Relaxed crystal structures

K2MgSe2 (Ibam), relaxed in r2SCAN+rVV10:
{"group": "Ibam", "cell": {"a": 7.125, "b": 13.096, "c": 6.509}, "sites": [["K", "8j", 0.1584, 0.3535, 0], ["Mg", "4a", 0, 0, 0.25], ["Se", "8j", 0.2007, 0.1062, 0]]}

Cs2HgTe2 (Ibam), relaxed in r2SCAN+rVV10:
{"group": "Ibam", "cell": {"a": 7.844, "b": 15.332, "c": 7.504}, "sites": [["Cs", "8j", 0.1844, 0.3584, 0], ["Hg", "4a", 0, 0, 0.25], ["Te", "8j", 0.1913, 0.1049, 0]]}

K2HgTe2 (Ibam), relaxed in r2SCAN+rVV10:
{"group": "Ibam", "cell": {"a": 7.305, "b": 14.175, "c": 7.26}, "sites": [["K", "8j", 0.1915, 0.3619, 0], ["Hg", "4a", 0, 0, 0.25], ["Te", "8j", 0.2102, 0.1148, 0]]}

Cs2SnP2 (Ibam), relaxed in r2SCAN+rVV10:
{"group": "Ibam", "cell": {"a": 7.575, "b": 14.367, "c": 6.735}, "sites": [["Cs", "8j", 0.1559, 0.351, 0], ["Sn", "4a", 0, 0, 0.25], ["P", "8j", 0.1734, 0.096, 0]]}

Rb2HgTe2 (Ibam), relaxed in r2SCAN+rVV10:
{"group": "Ibam", "cell": {"a": 7.546, "b": 14.698, "c": 7.384}, "sites": [["Rb", "8j", 0.1886, 0.3602, 0], ["Hg", "4a", 0, 0, 0.25], ["Te", "8j", 0.2011, 0.1102, 0]]}

Na2HgSe2 (Ibam), relaxed in r2SCAN+rVV10:
{"group": "Ibam", "cell": {"a": 7.034, "b": 11.445, "c": 6.389}, "sites": [["Na", "8j", 0.1528, 0.3676, 0], ["Hg", "4a", 0, 0, 0.25], ["Se", "8j", 0.2384, 0.1233, 0]]}

Na2CdTe2 (Ibam), relaxed in r2SCAN+rVV10:
{"group": "Ibam", "cell": {"a": 7.434, "b": 12.437, "c": 6.633}, "sites": [["Na", "8j", 0.1539, 0.3708, 0], ["Cd", "4a", 0, 0, 0.25], ["Te", "8j", 0.2322, 0.1257, 0]]}

Ba2MgP2 (Ibam), relaxed in r2SCAN:
{"group": "Ibam", "cell": {"a": 7.062, "b": 13.128, "c": 6.492}, "sites": [["Ba", "8j", 0.1728, 0.3565, 0], ["Mg", "4a", 0, 0, 0.25], ["P", "8j", 0.2091, 0.1075, 0]]}

Cs2TiP2 (Ibam), relaxed in r2SCAN:
{"group": "Ibam", "cell": {"a": 7.702, "b": 14.2, "c": 6.476}, "sites": [["Cs", "8j", 0.1476, 0.3459, 0], ["Ti", "4a", 0, 0, 0.25], ["P", "8j", 0.1621, 0.0883, 0]]}

Cs2HfP2 (Ibam), relaxed in r2SCAN+rVV10:
{"group": "Ibam", "cell": {"a": 7.742, "b": 14.139, "c": 6.688}, "sites": [["Cs", "8j", 0.1367, 0.3449, 0], ["Hf", "4a", 0, 0, 0.25], ["P", "8j", 0.1733, 0.0928, 0]]}

Cs2TiN2 (Ibam), relaxed in r2SCAN:
{"group": "Ibam", "cell": {"a": 8.044, "b": 11.447, "c": 5.503}, "sites": [["Cs", "8j", 0.161, 0.3468, 0], ["Ti", "4a", 0, 0, 0.25], ["N", "8j", 0.1247, 0.082, 0]]}

Cs2TiN2 (Ibam), relaxed in r2SCAN+rVV10:
{"group": "Ibam", "cell": {"a": 7.678, "b": 11.506, "c": 5.509}, "sites": [["Cs", "8j", 0.1558, 0.3445, 0], ["Ti", "4a", 0, 0, 0.25], ["N", "8j", 0.1298, 0.0819, 0]]}

Rb2HgTe2 (Ibam), relaxed in r2SCAN:
{"group": "Ibam", "cell": {"a": 7.626, "b": 14.833, "c": 7.488}, "sites": [["Rb", "8j", 0.1888, 0.3602, 0], ["Hg", "4a", 0, 0, 0.25], ["Te", "8j", 0.1988, 0.1089, 0]]}

Rb2HgTe2 (C2/m), relaxed in r2SCAN+rVV10:
{"group": "C2/m", "cell": {"a": 16.635, "b": 5.506, "c": 4.968, "beta": 98.99}, "sites": [["Rb", "4i", 0.3507, 0, 0.1815], ["Hg", "2a", 0, 0, 0], ["Te", "4i", 0.1396, 0, 0.3267]]}

Rb2HgTe2 (Cmc21), relaxed in r2SCAN+rVV10:
{"group": "Cmc2_1", "cell": {"a": 4.918, "b": 18.73, "c": 8.718}, "sites": [["Rb", "4a", 0, 0.2957, 0.52], ["Rb", "4a", 0, 0.4595, 0.2254], ["Hg", "4a", 0, 0.0807, 0.3718], ["Te", "4a", 0, 0.058, 0.0238], ["Te", "4a", 0, 0.3387, 0.9191]]}
